Relaxed structures from a DFT study of the fcc Cu(111) / MnP-type NiSi(010) junction

They can include metastable forms and reference structures, such as a clean host or a free molecule. Learned potentials proposed many of the starting structures, and made any amorphous part.

The stack (80 Cu, 44 Ni and 44 Si atoms), relaxed in r2SCAN under constraints:
168
Lattice="5.0838 0 0 0 17.1137 0 0 0 34" pbc="T T F"
Cu 0 1.244 6.5
Cu 2.542 1.244 6.5
Cu 1.271 3.383 6.5
Cu 3.813 3.383 6.5
Cu 0 5.523 6.5
Cu 2.542 5.523 6.5
Cu 1.271 7.662 6.5
Cu 3.813 7.662 6.5
Cu 0 9.801 6.5
Cu 2.542 9.801 6.5
Cu 1.271 11.94 6.5
Cu 3.813 11.94 6.5
Cu 0 14.079 6.5
Cu 2.542 14.079 6.5
Cu 1.271 16.219 6.5
Cu 3.813 16.219 6.5
Cu 1.271 0.567 8.577
Cu 3.813 0.567 8.577
Cu 0 2.707 8.577
Cu 2.542 2.707 8.577
Cu 1.271 4.846 8.577
Cu 3.813 4.846 8.577
Cu 0 6.985 8.577
Cu 2.542 6.985 8.577
Cu 1.271 9.124 8.577
Cu 3.813 9.124 8.577
Cu 0 11.264 8.577
Cu 2.542 11.264 8.577
Cu 1.271 13.403 8.577
Cu 3.813 13.403 8.577
Cu 0 15.542 8.577
Cu 2.542 15.542 8.577
Cu 1.268 2.031 10.645
Cu 3.812 2.032 10.643
Cu 1.292 6.301 10.648
Cu 3.833 6.302 10.643
Cu 0.02 8.447 10.635
Cu 2.559 8.447 10.634
Cu 1.277 10.586 10.646
Cu 5.076 12.716 10.647
Cu 1.26 14.859 10.645
Cu 3.8 14.857 10.639
Cu 2.532 17.003 10.638
Cu 5.075 17.003 10.642
Cu 0.011 4.16 10.658
Cu 2.552 4.164 10.666
Cu 3.815 10.584 10.654
Cu 2.536 12.723 10.655
Cu 2.526 1.347 12.702
Cu 5.069 1.359 12.711
Cu 0.048 5.607 12.719
Cu 2.599 5.63 12.738
Cu 1.317 7.77 12.704
Cu 3.853 7.776 12.688
Cu 0.002 9.913 12.724
Cu 2.529 9.905 12.731
Cu 1.24 12.04 12.734
Cu 3.776 12.038 12.746
Cu 2.505 14.189 12.74
Cu 5.044 14.168 12.707
Cu 1.245 16.317 12.716
Cu 3.778 16.311 12.701
Cu 1.294 3.486 12.761
Cu 3.837 3.483 12.762
Cu 3.798 0.633 14.735
Cu 0.052 7.06 14.709
Cu 5.028 15.618 14.745
Cu 1.223 0.68 14.767
Cu 2.617 2.794 14.834
Cu 1.425 4.963 14.842
Cu 2.674 7.117 14.804
Cu 1.202 9.231 14.832
Cu 3.782 9.272 14.773
Cu 2.439 11.367 14.83
Cu 5.002 11.365 14.845
Cu 1.193 13.502 14.785
Cu 3.729 13.515 14.828
Cu 0.093 2.859 14.907
Cu 3.937 4.927 14.862
Cu 2.473 15.653 14.868
Si 4.041 1.889 16.713
Si 1.407 6.642 16.67
Ni 2.391 0.179 16.841
Ni 4.833 8.343 16.812
Si 2.462 8.857 16.809
Si 2.268 12.779 16.846
Si 4.904 16.755 16.801
Si 1.508 2.382 16.942
Si 4.04 6.138 16.937
Si 4.836 12.837 16.855
Ni 1.039 14.828 16.917
Ni 3.639 10.821 16.969
Ni 1.035 10.654 17.113
Ni 3.528 14.894 17.125
Ni 3.202 3.948 17.174
Ni 0.655 4.564 17.219
Ni 0.629 1.031 18.62
Ni 3.167 7.459 18.657
Si 4.762 9.352 18.737
Si 2.139 16.162 18.681
Ni 3.157 1.723 18.813
Si 4.814 3.269 18.83
Si 2.269 5.24 18.806
Ni 0.601 6.816 18.797
Si 2.43 10.912 18.911
Ni 0.762 12.462 18.912
Ni 3.313 13.075 18.897
Si 4.978 14.645 18.894
Si 4.18 0.408 20.371
Si 1.57 2.32 20.392
Si 4.117 6.159 20.396
Si 1.632 8.07 20.386
Ni 3.239 3.909 20.473
Ni 0.702 4.582 20.476
Ni 3.32 9.584 20.528
Ni 0.796 10.274 20.516
Si 4.233 11.818 20.516
Si 1.699 13.753 20.499
Ni 3.334 15.317 20.477
Ni 0.771 15.995 20.519
Ni 0.667 1.05 22.105
Ni 3.207 1.718 22.076
Si 4.877 3.252 22.106
Si 2.337 5.225 22.11
Ni 0.666 6.754 22.085
Ni 3.207 7.423 22.11
Si 4.911 8.935 22.125
Si 2.369 10.926 22.14
Si 4.905 14.666 22.132
Si 2.371 16.645 22.107
Ni 0.703 12.452 22.152
Ni 3.243 13.138 22.153
Si 4.181 0.412 23.763
Si 1.639 2.357 23.763
Ni 3.3 3.901 23.763
Ni 0.759 4.572 23.763
Si 4.181 6.116 23.763
Si 1.639 8.062 23.763
Ni 3.3 9.605 23.763
Ni 0.759 10.277 23.763
Si 4.181 11.821 23.763
Si 1.639 13.766 23.763
Ni 3.3 15.31 23.763
Ni 0.759 15.982 23.763
Ni 0.688 1.049 25.417
Ni 3.23 1.72 25.417
Si 4.891 3.264 25.417
Si 2.349 5.209 25.417
Ni 0.688 6.753 25.417
Ni 3.23 7.425 25.417
Si 4.891 8.969 25.417
Si 2.349 10.914 25.417
Ni 0.688 12.458 25.417
Ni 3.23 13.129 25.417
Si 4.891 14.673 25.417
Si 2.349 16.618 25.417
Si 4.181 0.412 27.071
Si 1.639 2.357 27.071
Ni 3.3 3.901 27.071
Ni 0.759 4.572 27.071
Si 4.181 6.116 27.071
Si 1.639 8.062 27.071
Ni 3.3 9.605 27.071
Ni 0.759 10.277 27.071
Si 4.181 11.821 27.071
Si 1.639 13.766 27.071
Ni 3.3 15.31 27.071
Ni 0.759 15.982 27.071

One of the parted halves (80 Cu atoms), relaxed in r2SCAN with the first 32 atoms held:
80
Lattice="5.0838 0 0 0 17.1137 0 0 0 34" pbc="T T F"
Cu 0 1.244 6.5
Cu 2.542 1.244 6.5
Cu 1.271 3.383 6.5
Cu 3.813 3.383 6.5
Cu 0 5.523 6.5
Cu 2.542 5.523 6.5
Cu 1.271 7.662 6.5
Cu 3.813 7.662 6.5
Cu 0 9.801 6.5
Cu 2.542 9.801 6.5
Cu 1.271 11.94 6.5
Cu 3.813 11.94 6.5
Cu 0 14.079 6.5
Cu 2.542 14.079 6.5
Cu 1.271 16.219 6.5
Cu 3.813 16.219 6.5
Cu 1.271 0.567 8.577
Cu 3.813 0.567 8.577
Cu 0 2.707 8.577
Cu 2.542 2.707 8.577
Cu 1.271 4.846 8.577
Cu 3.813 4.846 8.577
Cu 0 6.985 8.577
Cu 2.542 6.985 8.577
Cu 1.271 9.124 8.577
Cu 3.813 9.124 8.577
Cu 0 11.264 8.577
Cu 2.542 11.264 8.577
Cu 1.271 13.403 8.577
Cu 3.813 13.403 8.577
Cu 0 15.542 8.577
Cu 2.542 15.542 8.577
Cu 1.271 2.032 10.649
Cu 3.813 2.031 10.649
Cu 0 4.17 10.648
Cu 2.542 4.171 10.649
Cu 1.27 6.31 10.649
Cu 3.812 6.31 10.648
Cu 2.542 8.449 10.648
Cu 5.083 8.45 10.648
Cu 1.271 10.589 10.649
Cu 3.812 10.589 10.649
Cu 0 12.728 10.649
Cu 2.542 12.728 10.649
Cu 1.272 14.867 10.649
Cu 3.813 14.867 10.649
Cu 0 17.006 10.649
Cu 2.542 17.006 10.649
Cu 0 1.357 12.72
Cu 2.543 1.358 12.721
Cu 1.271 3.496 12.721
Cu 3.813 3.497 12.721
Cu 0 5.636 12.72
Cu 2.541 5.636 12.721
Cu 1.271 7.775 12.721
Cu 3.813 7.775 12.72
Cu 0.001 9.914 12.72
Cu 2.542 9.914 12.72
Cu 1.272 12.054 12.722
Cu 3.814 12.054 12.721
Cu 0.001 14.193 12.722
Cu 2.543 14.193 12.722
Cu 1.272 16.332 12.721
Cu 3.814 16.332 12.722
Cu 1.269 0.677 14.779
Cu 3.812 0.677 14.779
Cu 2.541 2.817 14.78
Cu 5.083 2.816 14.78
Cu 1.268 4.954 14.779
Cu 3.812 4.955 14.778
Cu 0 7.094 14.778
Cu 2.541 7.094 14.778
Cu 1.27 9.233 14.779
Cu 3.814 9.233 14.778
Cu 2.543 11.373 14.779
Cu 5.083 11.374 14.78
Cu 1.27 13.512 14.78
Cu 3.812 13.512 14.781
Cu 2.541 15.651 14.78
Cu 5.082 15.652 14.78

One of the parted halves (42 Ni and 42 Si atoms), relaxed in r2SCAN with the first 36 atoms held:
84
Lattice="5.0838 0 0 0 17.1137 0 0 0 34" pbc="T T F"
Ni 3.284 0.111 23.415
Si 1.623 1.655 23.415
Si 4.165 3.6 23.415
Ni 0.743 5.144 23.415
Ni 3.284 5.816 23.415
Si 1.623 7.359 23.415
Si 4.165 9.305 23.415
Ni 0.743 10.849 23.415
Ni 3.284 11.52 23.415
Si 1.623 13.064 23.415
Si 4.165 15.009 23.415
Ni 0.743 16.553 23.415
Si 4.875 0.748 25.069
Ni 3.214 2.292 25.069
Ni 0.672 2.963 25.069
Si 2.333 4.507 25.069
Si 4.875 6.452 25.069
Ni 3.214 7.996 25.069
Ni 0.672 8.668 25.069
Si 2.333 10.212 25.069
Si 4.875 12.157 25.069
Ni 3.214 13.701 25.069
Ni 0.672 14.372 25.069
Si 2.333 15.916 25.069
Ni 3.284 0.111 26.723
Si 1.623 1.655 26.723
Si 4.165 3.6 26.723
Ni 0.743 5.144 26.723
Ni 3.284 5.816 26.723
Si 1.623 7.359 26.723
Si 4.165 9.305 26.723
Ni 0.743 10.849 26.723
Ni 3.284 11.52 26.723
Si 1.623 13.064 26.723
Si 4.165 15.009 26.723
Ni 0.743 16.553 26.723
Si 1.609 1.55 16.891
Si 4.149 3.705 16.891
Si 1.608 7.254 16.891
Si 4.148 9.408 16.89
Si 1.609 12.957 16.891
Si 4.149 15.114 16.891
Ni 3.308 0.1 16.997
Ni 0.767 5.155 16.995
Ni 3.308 5.805 16.996
Ni 0.767 10.857 16.995
Ni 3.308 11.508 16.996
Ni 0.767 16.563 16.996
Si 4.861 0.76 18.484
Ni 3.215 2.303 18.464
Ni 0.671 2.951 18.462
Si 2.318 4.494 18.483
Si 4.861 6.464 18.484
Ni 3.215 8.007 18.464
Ni 0.671 8.655 18.463
Si 2.319 10.198 18.483
Si 4.861 12.168 18.483
Ni 3.215 13.711 18.463
Ni 0.671 14.359 18.462
Si 2.318 15.902 18.484
Si 1.62 1.651 20.105
Si 4.164 3.604 20.104
Si 1.62 7.355 20.105
Si 4.164 9.308 20.104
Si 1.621 13.059 20.105
Si 4.164 15.012 20.104
Ni 3.283 0.111 20.154
Ni 0.743 5.143 20.155
Ni 3.283 5.816 20.154
Ni 0.743 10.847 20.154
Ni 3.283 11.521 20.153
Ni 0.743 16.552 20.155
Si 4.877 0.76 21.778
Ni 3.205 2.296 21.763
Ni 0.662 2.96 21.764
Si 2.334 4.495 21.779
Si 4.876 6.465 21.779
Ni 3.205 8 21.764
Ni 0.662 8.665 21.764
Si 2.335 10.2 21.778
Si 4.877 12.169 21.778
Ni 3.205 13.704 21.763
Ni 0.661 14.369 21.764
Si 2.334 15.904 21.779
